Relaxed structures from a DFT study of Sc at the (10-12)[1-210] symmetric tilt grain boundary in hcp Ru

They can include metastable forms and reference structures, such as a clean host or a free molecule. Learned potentials proposed many of the starting structures, and made any amorphous part.

A periodic cell (127 Ru and 1 Sc atoms), relaxed in r2SCAN with the first 24 atoms held:
128
Lattice="5.4082 6.3328 0 -5.4082 6.3328 0 0 0 25.3881" pbc="T T T"
Ru 0 1.257 0
Ru -2.704 3.847 0
Ru 0 3.847 0
Ru 2.704 3.847 0
Ru -2.704 7.59 0
Ru 0 7.59 0
Ru 2.704 7.59 0
Ru 0 10.18 0
Ru -4.056 5.699 1.309
Ru -1.352 5.699 1.309
Ru 1.352 5.699 1.309
Ru 4.056 5.699 1.309
Ru -1.352 2.967 1.952
Ru 1.352 2.968 1.952
Ru -1.352 9.3 1.952
Ru 1.352 9.3 1.952
Ru -1.352 2.967 23.436
Ru 1.352 2.968 23.436
Ru -1.352 9.3 23.436
Ru 1.352 9.3 23.436
Ru -4.056 5.699 24.079
Ru -1.352 5.699 24.079
Ru 1.352 5.699 24.079
Ru 4.056 5.699 24.079
Ru 0 0.972 2.915
Ru -2.704 7.302 2.919
Ru 0 7.304 2.915
Ru 2.704 7.305 2.913
Ru -2.704 4.725 3.439
Ru 0 4.724 3.44
Ru 2.705 4.724 3.439
Ru 0.001 11.057 3.44
Ru -1.353 2.735 4.523
Ru 1.352 2.732 4.528
Ru -1.352 9.065 4.528
Ru 1.352 9.068 4.523
Ru -4.055 6.477 5.016
Ru -1.353 6.477 5.016
Ru 1.353 6.475 5.014
Ru 4.057 6.475 5.014
Ru -2.703 4.455 6.074
Ru -0.002 4.463 6.065
Ru 2.705 4.462 6.064
Ru 0.003 10.795 6.065
Ru 0 1.859 6.613
Ru -2.703 8.194 6.612
Ru 0.002 8.192 6.613
Ru 2.705 8.195 6.613
Ru 1.347 6.188 7.646
Ru 4.063 6.189 7.646
Ru -4.054 6.18 7.662
Ru -1.352 6.179 7.661
Ru 1.357 3.594 8.146
Ru -1.353 9.927 8.145
Ru -1.35 3.591 8.157
Ru 1.354 9.924 8.156
Ru 0.011 1.597 9.224
Ru -2.702 7.929 9.24
Ru -0.007 7.93 9.224
Ru 2.706 7.917 9.241
Ru 2.706 5.355 9.731
Ru -2.702 5.345 9.772
Ru 0.013 5.35 9.773
Ru -0.01 11.682 9.774
Ru 1.348 3.337 10.721
Ru -1.346 3.366 10.745
Ru -1.345 9.669 10.721
Ru 1.348 9.699 10.743
Ru 1.323 7.043 11.303
Ru 4.089 7.044 11.303
Ru -4.066 6.942 11.378
Ru -1.337 6.942 11.377
Ru 0.021 2.482 12.695
Ru -0.022 5.047 12.691
Ru -2.699 5.068 12.694
Sc 2.709 5.071 12.694
Ru -2.702 8.774 12.695
Ru -0.013 8.815 12.694
Ru 2.706 8.801 12.694
Ru 0.031 11.379 12.69
Ru -4.068 6.94 14.01
Ru -1.337 6.941 14.01
Ru 1.322 7.042 14.083
Ru 4.09 7.043 14.084
Ru -1.345 3.368 14.643
Ru 1.35 9.702 14.644
Ru 1.348 3.34 14.667
Ru -1.343 9.671 14.667
Ru -2.702 5.347 15.618
Ru 0.013 5.351 15.618
Ru -0.01 11.684 15.618
Ru 2.707 5.356 15.659
Ru -2.702 7.931 16.146
Ru 2.706 7.919 16.144
Ru 0.01 1.597 16.162
Ru -0.006 7.931 16.162
Ru -1.351 3.592 17.232
Ru 1.356 3.595 17.242
Ru -1.354 9.927 17.243
Ru 1.353 9.925 17.232
Ru -4.054 6.182 17.727
Ru -1.351 6.182 17.727
Ru 1.348 6.19 17.742
Ru 4.063 6.191 17.742
Ru 0.001 1.859 18.776
Ru -2.703 8.194 18.776
Ru 0.002 8.192 18.775
Ru 2.705 8.195 18.776
Ru -2.703 4.456 19.313
Ru -0.002 4.464 19.321
Ru 2.705 4.463 19.323
Ru 0.004 10.796 19.322
Ru -4.055 6.476 20.372
Ru -1.352 6.477 20.372
Ru 1.353 6.474 20.374
Ru 4.057 6.474 20.374
Ru -1.351 2.736 20.864
Ru 1.353 2.733 20.859
Ru -1.351 9.065 20.86
Ru 1.354 9.069 20.864
Ru -2.703 4.725 21.949
Ru 0 4.724 21.948
Ru 0.001 11.057 21.948
Ru 2.705 4.724 21.951
Ru 0.001 0.972 22.471
Ru -2.704 7.302 22.468
Ru 0 7.305 22.471
Ru 2.704 7.305 22.473

A periodic cell (127 Ru and 1 Sc atoms), relaxed in r2SCAN with the first 24 atoms held:
128
Lattice="5.4082 6.3328 0 -5.4082 6.3328 0 0 0 25.3881" pbc="T T T"
Ru 0 1.257 0
Ru -2.704 3.847 0
Ru 0 3.847 0
Ru 2.704 3.847 0
Ru -2.704 7.59 0
Ru 0 7.59 0
Ru 2.704 7.59 0
Ru 0 10.18 0
Ru -4.056 5.699 1.309
Ru -1.352 5.699 1.309
Ru 1.352 5.699 1.309
Ru 4.056 5.699 1.309
Ru -1.352 2.967 1.952
Ru 1.352 2.968 1.952
Ru -1.352 9.3 1.952
Ru 1.352 9.3 1.952
Ru -1.352 2.967 23.436
Ru 1.352 2.968 23.436
Ru -1.352 9.3 23.436
Ru 1.352 9.3 23.436
Ru -4.056 5.699 24.079
Ru -1.352 5.699 24.079
Ru 1.352 5.699 24.079
Ru 4.056 5.699 24.079
Ru -0.002 0.977 2.911
Ru -2.704 7.304 2.916
Ru 0.003 7.309 2.91
Ru 2.705 7.3 2.928
Ru -2.704 4.726 3.443
Ru 0.001 4.724 3.449
Ru 2.705 4.73 3.447
Ru 0 11.057 3.449
Ru -1.351 2.735 4.527
Ru 1.346 2.75 4.523
Ru -1.346 9.083 4.523
Ru 1.351 9.068 4.527
Ru -4.056 6.493 5.011
Ru -1.351 6.493 5.01
Ru 1.353 6.483 5.021
Ru 4.056 6.483 5.021
Ru -2.703 4.479 6.074
Ru -0.012 4.478 6.061
Ru 2.705 4.458 6.084
Ru 0.014 10.811 6.061
Ru 0.013 1.88 6.63
Ru -2.703 8.226 6.585
Ru -0.011 8.213 6.63
Ru 2.706 8.209 6.623
Ru -4.073 6.174 7.646
Ru -1.332 6.174 7.646
Ru 1.351 6.216 7.662
Ru 4.06 6.216 7.662
Ru 1.334 3.645 8.14
Ru -1.331 9.978 8.141
Ru -1.354 3.602 8.165
Ru 1.358 9.935 8.164
Ru -0.041 1.611 9.254
Sc -2.701 7.933 9.33
Ru 0.045 7.945 9.254
Ru 2.707 7.946 9.274
Ru -0.02 5.392 9.75
Ru 0.026 11.725 9.749
Ru -2.703 5.309 9.826
Ru 2.706 5.366 9.758
Ru -1.331 3.357 10.759
Ru 1.328 3.441 10.78
Ru 1.334 9.689 10.759
Ru -1.325 9.775 10.781
Ru 1.346 6.928 11.406
Ru 4.067 6.928 11.407
Ru -4.103 6.889 11.466
Ru -1.3 6.89 11.466
Ru 0.003 2.452 12.701
Ru 2.709 5.021 12.747
Ru -2.7 5.053 12.697
Ru -2.701 8.773 12.664
Ru 0.005 8.785 12.702
Ru 2.707 8.788 12.697
Ru 0.011 5.03 12.763
Ru -0.001 11.363 12.764
Ru 1.357 6.95 14.033
Ru 4.056 6.95 14.033
Ru -4.049 6.946 14.051
Ru -1.354 6.945 14.051
Ru 1.364 3.319 14.65
Ru -1.36 9.652 14.65
Ru -1.35 3.324 14.657
Ru 1.356 9.656 14.658
Ru -2.702 5.322 15.635
Ru 0.005 5.319 15.623
Ru 2.706 5.324 15.62
Ru -0.001 11.651 15.623
Ru -0.001 1.577 16.152
Ru -2.702 7.905 16.154
Ru 0.005 7.909 16.152
Ru 2.706 7.909 16.155
Ru -1.35 3.574 17.238
Ru 1.353 3.574 17.233
Ru -1.35 9.906 17.233
Ru 1.353 9.906 17.238
Ru -4.056 6.165 17.731
Ru -1.349 6.165 17.731
Ru 1.354 6.166 17.73
Ru 4.057 6.166 17.73
Ru 0.002 1.845 18.779
Ru -2.703 8.179 18.781
Ru 0.001 8.178 18.779
Ru 2.706 8.179 18.781
Ru -2.703 4.448 19.319
Ru 0.002 4.448 19.318
Ru 2.705 4.447 19.316
Ru 0 10.78 19.319
Ru -4.055 6.462 20.369
Ru -1.351 6.462 20.369
Ru 1.353 6.462 20.368
Ru 4.057 6.462 20.369
Ru -1.351 2.723 20.862
Ru 1.353 2.723 20.862
Ru -1.351 9.056 20.862
Ru 1.353 9.056 20.862
Ru -2.703 4.717 21.948
Ru 0.001 4.717 21.949
Ru 2.705 4.717 21.948
Ru 0 11.05 21.949
Ru 0.001 0.968 22.469
Ru -2.704 7.301 22.471
Ru 0 7.301 22.469
Ru 2.704 7.301 22.471

A periodic cell (127 Ru and 1 Sc atoms), relaxed in r2SCAN with the first 24 atoms held:
128
Lattice="5.4082 6.3328 0 -5.4082 6.3328 0 0 0 25.3881" pbc="T T T"
Ru 0 1.257 0
Ru -2.704 3.847 0
Ru 0 3.847 0
Ru 2.704 3.847 0
Ru -2.704 7.59 0
Ru 0 7.59 0
Ru 2.704 7.59 0
Ru 0 10.18 0
Ru -4.056 5.699 1.309
Ru -1.352 5.699 1.309
Ru 1.352 5.699 1.309
Ru 4.056 5.699 1.309
Ru -1.352 2.967 1.952
Ru 1.352 2.968 1.952
Ru -1.352 9.3 1.952
Ru 1.352 9.3 1.952
Ru -1.352 2.967 23.436
Ru 1.352 2.968 23.436
Ru -1.352 9.3 23.436
Ru 1.352 9.3 23.436
Ru -4.056 5.699 24.079
Ru -1.352 5.699 24.079
Ru 1.352 5.699 24.079
Ru 4.056 5.699 24.079
Ru 0 0.977 2.912
Ru -2.705 7.308 2.914
Ru 0.001 7.308 2.914
Ru 2.704 7.309 2.913
Ru -2.703 4.73 3.439
Ru 0 4.731 3.439
Ru 2.705 4.73 3.437
Ru 0 11.063 3.437
Ru -1.352 2.738 4.526
Ru 1.35 2.741 4.524
Ru -1.352 9.069 4.527
Ru 1.353 9.074 4.524
Ru -4.057 6.484 5.012
Ru -1.351 6.478 5.015
Ru 1.354 6.485 5.012
Ru 4.057 6.477 5.022
Ru -2.7 4.473 6.064
Ru -0.002 4.473 6.064
Ru 2.708 4.469 6.064
Ru -0.002 10.802 6.064
Ru 0 1.871 6.61
Ru -2.703 8.208 6.606
Ru 0.001 8.208 6.606
Ru 2.707 8.203 6.61
Ru -4.064 6.198 7.643
Ru 1.362 6.198 7.644
Ru -1.351 6.195 7.662
Ru 4.058 6.192 7.663
Ru -1.35 3.603 8.165
Ru 1.352 3.612 8.152
Ru -1.35 9.925 8.166
Ru 1.355 9.945 8.152
Ru 2.708 7.948 9.25
Ru -2.717 7.967 9.218
Ru 0.018 7.967 9.219
Ru -0.001 1.615 9.25
Ru -2.741 5.337 9.707
Ru 0.041 5.338 9.707
Ru 2.691 5.363 9.752
Ru 0.018 11.696 9.751
Ru 1.351 3.349 10.745
Ru -1.35 9.727 10.747
Ru 1.355 9.68 10.744
Ru -1.35 3.407 10.765
Ru -4.105 6.944 11.391
Sc -1.35 6.853 11.385
Ru 1.406 6.944 11.391
Ru 4.059 6.945 11.395
Ru 0.016 2.451 12.701
Ru 2.72 5.077 12.704
Ru -2.73 8.803 12.698
Ru 0.032 8.803 12.699
Ru 2.695 8.784 12.701
Ru -0.007 11.409 12.707
Ru -2.743 4.991 12.849
Ru 0.048 4.991 12.847
Ru -4.046 6.948 14.013
Ru 1.346 6.948 14.013
Ru 4.058 6.952 14.023
Ru -1.349 7.002 14.098
Ru -1.35 3.342 14.65
Ru -1.35 9.644 14.648
Ru 1.351 3.342 14.665
Ru 1.358 9.675 14.665
Ru -2.703 5.335 15.63
Ru 0.003 5.335 15.63
Ru 2.711 5.332 15.623
Ru -0.002 11.665 15.623
Ru 0.006 1.579 16.154
Ru -2.708 7.927 16.17
Ru 0.007 7.926 16.17
Ru 2.702 7.912 16.154
Ru -1.351 3.578 17.23
Ru 1.353 3.575 17.233
Ru -1.351 9.92 17.238
Ru 1.354 9.908 17.232
Ru -4.059 6.173 17.732
Ru -1.351 6.171 17.738
Ru 1.358 6.173 17.733
Ru 4.058 6.168 17.722
Ru -0.001 1.854 18.782
Ru -2.705 8.186 18.786
Ru 0.003 8.186 18.786
Ru 2.707 8.187 18.782
Ru -2.702 4.456 19.317
Ru -0.001 4.456 19.318
Ru 2.705 4.454 19.322
Ru 0.001 10.787 19.322
Ru -4.055 6.466 20.369
Ru -1.351 6.467 20.373
Ru 1.353 6.466 20.369
Ru 4.057 6.47 20.373
Ru -1.351 2.725 20.861
Ru 1.353 2.727 20.862
Ru -1.351 9.061 20.865
Ru 1.352 9.06 20.863
Ru -2.704 4.721 21.949
Ru 0.001 4.721 21.949
Ru 2.705 4.72 21.949
Ru 0 11.053 21.949
Ru 0 0.971 22.473
Ru -2.704 7.303 22.471
Ru 0.001 7.303 22.472
Ru 2.705 7.304 22.473

A periodic cell (127 Ru and 1 Sc atoms), relaxed in r2SCAN with the first 24 atoms held:
128
Lattice="5.4082 6.3328 0 -5.4082 6.3328 0 0 0 25.3881" pbc="T T T"
Ru 0 1.257 0
Ru -2.704 3.847 0
Ru 0 3.847 0
Ru 2.704 3.847 0
Ru -2.704 7.59 0
Ru 0 7.59 0
Ru 2.704 7.59 0
Ru 0 10.18 0
Ru -4.056 5.699 1.309
Ru -1.352 5.699 1.309
Ru 1.352 5.699 1.309
Ru 4.056 5.699 1.309
Ru -1.352 2.967 1.952
Ru 1.352 2.968 1.952
Ru -1.352 9.3 1.952
Ru 1.352 9.3 1.952
Ru -1.352 2.967 23.436
Ru 1.352 2.968 23.436
Ru -1.352 9.3 23.436
Ru 1.352 9.3 23.436
Ru -4.056 5.699 24.079
Ru -1.352 5.699 24.079
Ru 1.352 5.699 24.079
Ru 4.056 5.699 24.079
Ru 0.003 0.972 2.914
Ru -2.704 7.305 2.913
Ru -0.002 7.305 2.913
Ru 2.705 7.3 2.923
Ru -0.001 4.724 3.44
Ru 2.705 4.72 3.445
Ru 0.003 11.056 3.44
Ru -2.704 4.714 3.454
Ru -1.353 2.728 4.526
Ru 1.353 2.733 4.525
Ru -1.353 9.066 4.525
Ru 1.354 9.061 4.527
Ru -4.056 6.475 5.016
Ru -1.351 6.476 5.016
Ru 1.353 6.475 5.007
Ru 4.057 6.475 5.007
Ru -2.703 4.461 6.071
Ru -0.001 4.46 6.07
Ru 2.705 4.469 6.085
Ru 0.003 10.793 6.07
Ru 0.007 1.876 6.613
Ru -2.703 8.2 6.619
Ru -0.005 8.208 6.613
Ru 2.705 8.175 6.628
Ru 1.332 6.198 7.619
Ru 4.08 6.198 7.619
Ru -4.054 6.184 7.664
Ru -1.351 6.183 7.664
Ru 1.337 3.56 8.144
Ru -1.333 9.893 8.144
Ru -1.335 3.601 8.156
Ru 1.34 9.933 8.155
Ru 2.707 7.976 9.225
Ru -0.01 1.572 9.257
Ru -2.702 7.948 9.255
Ru 0.014 7.905 9.256
Ru -2.702 5.347 9.78
Ru -0.048 5.345 9.78
Sc 2.706 5.354 9.821
Ru 0.052 11.678 9.78
Ru -1.349 3.337 10.753
Ru 1.329 3.308 10.768
Ru -1.327 9.641 10.769
Ru 1.352 9.67 10.752
Ru -4.058 6.95 11.402
Ru -1.345 6.951 11.401
Ru 1.308 6.995 11.421
Ru 4.106 6.996 11.421
Ru -0.01 2.48 12.725
Ru -2.7 5.074 12.697
Ru 0.009 5.068 12.706
Ru -2.702 8.804 12.703
Ru 0.018 8.814 12.725
Ru 2.707 8.808 12.706
Ru -0.002 11.401 12.707
Ru 2.708 5.043 12.79
Ru -4.055 6.953 14.02
Ru -1.349 6.953 14.02
Ru 1.351 6.955 14.034
Ru 4.061 6.955 14.034
Ru -1.354 3.355 14.667
Ru 1.361 3.354 14.662
Ru -1.357 9.686 14.662
Ru 1.358 9.688 14.668
Ru 0 5.35 15.633
Ru -2.702 5.352 15.629
Ru 2.706 5.351 15.633
Ru 0.003 11.682 15.632
Ru -2.702 7.931 16.15
Ru 0 1.598 16.155
Ru 0.004 7.931 16.154
Ru 2.705 7.934 16.154
Ru -1.35 3.59 17.241
Ru 1.353 3.589 17.239
Ru -1.351 9.922 17.239
Ru 1.352 9.922 17.241
Ru -4.055 6.182 17.73
Ru -1.351 6.182 17.73
Ru 1.352 6.181 17.733
Ru 4.059 6.181 17.733
Ru 0.002 1.862 18.783
Ru -2.703 8.194 18.78
Ru 0.001 8.195 18.783
Ru 2.705 8.193 18.782
Ru -2.703 4.461 19.322
Ru 0.001 4.462 19.323
Ru 2.705 4.463 19.322
Ru 0.001 10.795 19.322
Ru -4.055 6.473 20.371
Ru -1.352 6.473 20.371
Ru 1.353 6.473 20.371
Ru 4.056 6.473 20.372
Ru -1.351 2.732 20.863
Ru 1.353 2.732 20.863
Ru -1.351 9.065 20.863
Ru 1.353 9.065 20.863
Ru -2.703 4.724 21.95
Ru 0.001 4.724 21.951
Ru 2.705 4.724 21.95
Ru 0 11.057 21.95
Ru 0.001 0.972 22.472
Ru -2.704 7.305 22.471
Ru 0 7.305 22.472
Ru 2.704 7.305 22.473

A periodic cell (127 Ru and 1 Sc atoms), relaxed in r2SCAN with the first 24 atoms held:
128
Lattice="5.4082 6.3328 0 -5.4082 6.3328 0 0 0 25.3881" pbc="T T T"
Ru 0 1.257 0
Ru -2.704 3.847 0
Ru 0 3.847 0
Ru 2.704 3.847 0
Ru -2.704 7.59 0
Ru 0 7.59 0
Ru 2.704 7.59 0
Ru 0 10.18 0
Ru -4.056 5.699 1.309
Ru -1.352 5.699 1.309
Ru 1.352 5.699 1.309
Ru 4.056 5.699 1.309
Ru -1.352 2.967 1.952
Ru 1.352 2.968 1.952
Ru -1.352 9.3 1.952
Ru 1.352 9.3 1.952
Ru -1.352 2.967 23.436
Ru 1.352 2.968 23.436
Ru -1.352 9.3 23.436
Ru 1.352 9.3 23.436
Ru -4.056 5.699 24.079
Ru -1.352 5.699 24.079
Ru 1.352 5.699 24.079
Ru 4.056 5.699 24.079
Ru 0.001 0.975 2.914
Ru -2.703 7.308 2.92
Ru -0.001 7.308 2.919
Ru 2.704 7.308 2.914
Ru -2.702 4.728 3.439
Ru -0.001 4.728 3.438
Ru 2.703 4.728 3.438
Ru 0.002 11.06 3.438
Ru -1.352 2.729 4.534
Ru 1.348 2.736 4.526
Ru -1.352 9.065 4.524
Ru 1.355 9.069 4.526
Ru -4.056 6.475 5.019
Ru -1.351 6.476 5.021
Ru 1.354 6.475 5.019
Ru 4.057 6.48 5.02
Ru -2.705 4.465 6.07
Ru 0.003 4.464 6.069
Ru 2.694 4.478 6.057
Ru 0.012 10.81 6.057
Ru 0.001 1.868 6.617
Ru -2.7 8.209 6.61
Ru -0.002 8.208 6.61
Ru 2.705 8.2 6.617
Ru -4.038 6.196 7.646
Ru 1.336 6.196 7.646
Ru -1.35 6.191 7.666
Ru 4.057 6.175 7.662
Ru -1.35 9.943 8.115
Ru -1.35 3.596 8.163
Ru 1.369 3.593 8.169
Ru 1.34 9.926 8.169
Ru -2.727 7.912 9.236
Ru 0.027 7.913 9.236
Ru 0.001 1.624 9.252
Ru 2.707 7.956 9.251
Ru 2.662 5.403 9.709
Ru 0.045 11.736 9.709
Ru -2.703 5.353 9.767
Ru 0.003 5.353 9.767
Ru 1.312 3.35 10.747
Ru 1.394 9.684 10.748
Ru -1.351 3.362 10.757
Sc -1.351 9.798 10.798
Ru -4.056 6.937 11.395
Ru -1.349 6.891 11.406
Ru 1.359 6.937 11.396
Ru 4.059 6.881 11.403
Ru -0.002 2.448 12.702
Ru -2.703 5.035 12.724
Ru 0.008 5.036 12.726
Ru -2.73 8.777 12.718
Ru 0.033 8.777 12.718
Ru 2.713 8.781 12.702
Ru 2.684 5.067 12.819
Ru 0.029 11.4 12.819
Ru -4.05 6.968 14.034
Ru -1.35 6.956 14.004
Ru 1.351 6.968 14.035
Ru 4.058 6.954 14.028
Ru -1.35 9.663 14.642
Ru -1.35 3.343 14.653
Ru 1.342 3.343 14.664
Ru 1.367 9.676 14.664
Ru -2.699 5.337 15.631
Ru -0.002 5.337 15.631
Ru 2.707 5.334 15.625
Ru 0.001 11.667 15.625
Ru 0 1.586 16.16
Ru -2.702 7.92 16.152
Ru 0.002 7.92 16.151
Ru 2.708 7.919 16.161
Ru -1.351 3.583 17.233
Ru 1.353 3.585 17.238
Ru -1.351 9.911 17.228
Ru 1.353 9.918 17.238
Ru -4.054 6.176 17.73
Ru -1.35 6.177 17.729
Ru 1.353 6.176 17.73
Ru 4.058 6.175 17.731
Ru 0.001 1.854 18.782
Ru -2.701 8.19 18.78
Ru 0.001 8.19 18.78
Ru 2.706 8.187 18.783
Ru -2.703 4.456 19.321
Ru 0.001 4.456 19.32
Ru 2.705 4.456 19.318
Ru 0.001 10.789 19.318
Ru -4.055 6.468 20.369
Ru -1.351 6.468 20.369
Ru 1.353 6.468 20.369
Ru 4.057 6.467 20.37
Ru -1.351 2.727 20.861
Ru 1.353 2.728 20.862
Ru -1.351 9.062 20.862
Ru 1.353 9.061 20.862
Ru -2.703 4.72 21.949
Ru 0.001 4.72 21.949
Ru 2.705 4.722 21.948
Ru 0.001 11.054 21.948
Ru 0.001 0.97 22.471
Ru -2.704 7.303 22.471
Ru 0.001 7.303 22.471
Ru 2.704 7.303 22.471

A periodic cell (127 Ru and 1 Sc atoms), relaxed in r2SCAN with the first 24 atoms held:
128
Lattice="5.4082 6.3328 0 -5.4082 6.3328 0 0 0 25.3881" pbc="T T T"
Ru 0 1.257 0
Ru -2.704 3.847 0
Ru 0 3.847 0
Ru 2.704 3.847 0
Ru -2.704 7.59 0
Ru 0 7.59 0
Ru 2.704 7.59 0
Ru 0 10.18 0
Ru -4.056 5.699 1.309
Ru -1.352 5.699 1.309
Ru 1.352 5.699 1.309
Ru 4.056 5.699 1.309
Ru -1.352 2.967 1.952
Ru 1.352 2.968 1.952
Ru -1.352 9.3 1.952
Ru 1.352 9.3 1.952
Ru -1.352 2.967 23.436
Ru 1.352 2.968 23.436
Ru -1.352 9.3 23.436
Ru 1.352 9.3 23.436
Ru -4.056 5.699 24.079
Ru -1.352 5.699 24.079
Ru 1.352 5.699 24.079
Ru 4.056 5.699 24.079
Ru 0 0.971 2.918
Ru -2.704 7.304 2.917
Ru 0.001 7.304 2.918
Ru 2.704 7.304 2.917
Ru -2.704 4.722 3.442
Ru 0.001 4.724 3.443
Ru 2.704 4.724 3.443
Ru 0 11.057 3.443
Ru -1.352 2.733 4.527
Ru 1.352 2.732 4.529
Ru -1.353 9.065 4.529
Ru 1.351 9.066 4.527
Ru -4.055 6.477 5.02
Ru -1.351 6.477 5.02
Ru 1.355 6.476 5.018
Ru 4.055 6.476 5.018
Ru -2.703 4.464 6.068
Ru -0.001 4.465 6.069
Ru 2.705 4.455 6.078
Ru 0.003 10.798 6.069
Ru 0 1.862 6.614
Ru -2.703 8.191 6.621
Ru 0.002 8.195 6.614
Ru 2.705 8.192 6.62
Ru -4.054 6.185 7.658
Ru -1.351 6.184 7.657
Ru 1.355 6.181 7.663
Ru 4.056 6.18 7.663
Ru -1.349 3.589 8.15
Ru 1.357 3.595 8.15
Ru -1.353 9.928 8.15
Ru 1.353 9.921 8.15
Ru 0.006 1.597 9.247
Ru -0.002 7.93 9.247
Ru 2.706 7.931 9.241
Ru -2.702 7.953 9.287
Ru 2.706 5.339 9.778
Ru -2.702 5.364 9.768
Ru 0.003 5.361 9.758
Ru 0 11.694 9.758
Ru -1.355 3.367 10.729
Ru 1.324 3.367 10.721
Ru -1.32 9.698 10.721
Ru 1.358 9.7 10.729
Ru -4.086 6.915 11.367
Ru -1.317 6.916 11.368
Ru 1.346 6.968 11.372
Ru 4.068 6.968 11.372
Ru -0.077 2.471 12.695
Ru 0.038 5.032 12.69
Ru -2.7 5.079 12.688
Ru 2.709 5.14 12.689
Sc -2.702 8.777 12.696
Ru 0.083 8.804 12.695
Ru 2.707 8.813 12.694
Ru -0.029 11.364 12.69
Ru -4.087 6.912 14.018
Ru -1.317 6.912 14.018
Ru 1.345 6.964 14.013
Ru 4.067 6.965 14.014
Ru -1.355 3.369 14.659
Ru 1.325 3.369 14.667
Ru -1.32 9.702 14.667
Ru 1.359 9.702 14.659
Ru 2.706 5.341 15.613
Ru -2.702 5.366 15.624
Ru 0.003 5.362 15.632
Ru 0 11.695 15.633
Ru 0.006 1.599 16.138
Ru -0.002 7.931 16.138
Ru 2.706 7.932 16.144
Ru -2.702 7.954 16.099
Ru -1.351 3.589 17.238
Ru 1.356 3.596 17.237
Ru -1.353 9.928 17.238
Ru 1.352 9.921 17.237
Ru -4.054 6.187 17.73
Ru -1.351 6.187 17.73
Ru 1.355 6.183 17.725
Ru 4.056 6.182 17.726
Ru 0.001 1.863 18.775
Ru -2.703 8.192 18.768
Ru 0.002 8.196 18.775
Ru 2.706 8.192 18.769
Ru -2.703 4.465 19.319
Ru -0.001 4.465 19.318
Ru 2.705 4.456 19.309
Ru 0.003 10.798 19.317
Ru -4.055 6.475 20.368
Ru -1.351 6.475 20.368
Ru 1.355 6.475 20.37
Ru 4.055 6.475 20.37
Ru -1.351 2.734 20.861
Ru 1.354 2.732 20.858
Ru -1.352 9.065 20.859
Ru 1.353 9.066 20.861
Ru -2.704 4.722 21.947
Ru 0.001 4.724 21.946
Ru 2.705 4.723 21.946
Ru 0.001 11.057 21.946
Ru 0 0.972 22.469
Ru -2.704 7.304 22.469
Ru 0.001 7.304 22.469
Ru 2.704 7.304 22.47

A slab (128 Ru and 1 Sc atoms), relaxed in r2SCAN with the first 24 atoms held:
129
Lattice="5.4082 6.3328 0 -5.4082 6.3328 0 0 0 37.48" pbc="T T F"
Ru -1.355 2.979 18.369
Ru 1.349 2.979 18.369
Ru -1.355 9.312 18.369
Ru 1.349 9.312 18.369
Ru -4.059 5.704 19.002
Ru -1.355 5.704 19.002
Ru 1.349 5.704 19.002
Ru 4.053 5.704 19.002
Ru -0.003 1.263 20.306
Ru -2.707 3.853 20.322
Ru -0.003 3.853 20.322
Ru 2.701 3.853 20.322
Ru -2.707 7.596 20.306
Ru -0.003 7.596 20.306
Ru 2.701 7.596 20.306
Ru -0.003 10.186 20.322
Ru -4.059 5.711 21.623
Ru -1.355 5.711 21.623
Ru 1.349 5.712 21.623
Ru 4.053 5.711 21.623
Ru -1.355 2.977 22.276
Ru 1.349 2.977 22.276
Ru -1.355 9.31 22.276
Ru 1.349 9.31 22.276
Sc 1.343 4.104 5.786
Ru -4.056 6.767 6.475
Ru -1.339 6.788 6.484
Ru 1.353 6.811 6.456
Ru 4.044 6.788 6.484
Ru 0.002 2.433 7.429
Ru -2.702 8.767 7.429
Ru 2.711 8.789 7.45
Ru -0.006 8.788 7.45
Ru -2.703 5.09 7.91
Ru -0.028 5.069 7.914
Ru 2.731 5.07 7.912
Ru -0.001 11.422 7.91
Ru -4.056 7.06 8.943
Ru 1.352 7.071 8.934
Ru -1.347 7.069 8.965
Ru 4.05 7.069 8.964
Ru -1.346 3.336 9.516
Ru 1.352 3.33 9.504
Ru -1.359 9.668 9.515
Ru 1.353 9.665 9.513
Ru -2.707 5.333 10.551
Ru 0.001 5.34 10.562
Ru 2.703 5.34 10.562
Ru 0.002 11.666 10.55
Ru 0.001 1.595 11.068
Ru -2.707 7.928 11.069
Ru 0.003 7.927 11.073
Ru 2.699 7.927 11.073
Ru -1.353 3.613 12.139
Ru 1.351 3.611 12.137
Ru -1.353 9.946 12.139
Ru 1.351 9.942 12.135
Ru -4.057 6.194 12.649
Ru -1.356 6.197 12.649
Ru 4.058 6.197 12.649
Ru 1.351 6.196 12.65
Ru -0.002 1.874 13.699
Ru -2.705 8.207 13.699
Ru -0.001 8.206 13.7
Ru 2.702 8.206 13.7
Ru -2.706 4.469 14.237
Ru -0.001 4.468 14.236
Ru 2.702 4.468 14.235
Ru -0.002 10.802 14.236
Ru -4.059 6.484 15.287
Ru -1.354 6.483 15.287
Ru 1.35 6.481 15.289
Ru 4.054 6.483 15.287
Ru -1.355 2.739 15.786
Ru 1.35 2.739 15.786
Ru -1.354 9.072 15.786
Ru 1.35 9.072 15.787
Ru -2.706 4.73 16.864
Ru -0.002 4.73 16.862
Ru 2.703 4.73 16.862
Ru -0.001 11.063 16.864
Ru -0.003 0.981 17.397
Ru -2.707 7.313 17.397
Ru -0.003 7.314 17.399
Ru 2.702 7.314 17.399
Ru -0.003 0.98 23.232
Ru -2.707 7.313 23.232
Ru -0.003 7.313 23.232
Ru 2.701 7.313 23.232
Ru -2.706 4.73 23.766
Ru -0.002 4.73 23.766
Ru 2.702 4.73 23.766
Ru -0.002 11.063 23.766
Ru -1.354 2.742 24.86
Ru 1.35 2.743 24.86
Ru -1.354 9.075 24.86
Ru 1.35 9.075 24.86
Ru -4.058 6.49 25.33
Ru -1.354 6.49 25.33
Ru 1.35 6.49 25.33
Ru 4.054 6.49 25.33
Ru -2.706 4.472 26.396
Ru -0.002 4.472 26.396
Ru 2.702 4.472 26.396
Ru -0.002 10.805 26.396
Ru -0.002 1.861 26.942
Ru -2.706 8.193 26.942
Ru -0.002 8.193 26.942
Ru 2.702 8.193 26.942
Ru -4.057 6.204 27.968
Ru -1.353 6.204 27.968
Ru 1.351 6.204 27.968
Ru 4.055 6.204 27.968
Ru -1.354 3.608 28.525
Ru 1.35 3.608 28.525
Ru -1.354 9.941 28.525
Ru 1.35 9.941 28.525
Ru -0.002 1.622 29.576
Ru -2.706 7.954 29.576
Ru -0.002 7.954 29.576
Ru 2.702 7.954 29.576
Ru -2.705 5.313 30.031
Ru -0.001 5.313 30.031
Ru 2.703 5.312 30.031
Ru -0.001 11.645 30.031
Ru -1.354 3.325 30.985
Ru 1.35 3.325 30.985
Ru -1.354 9.658 30.985
Ru 1.35 9.658 30.985
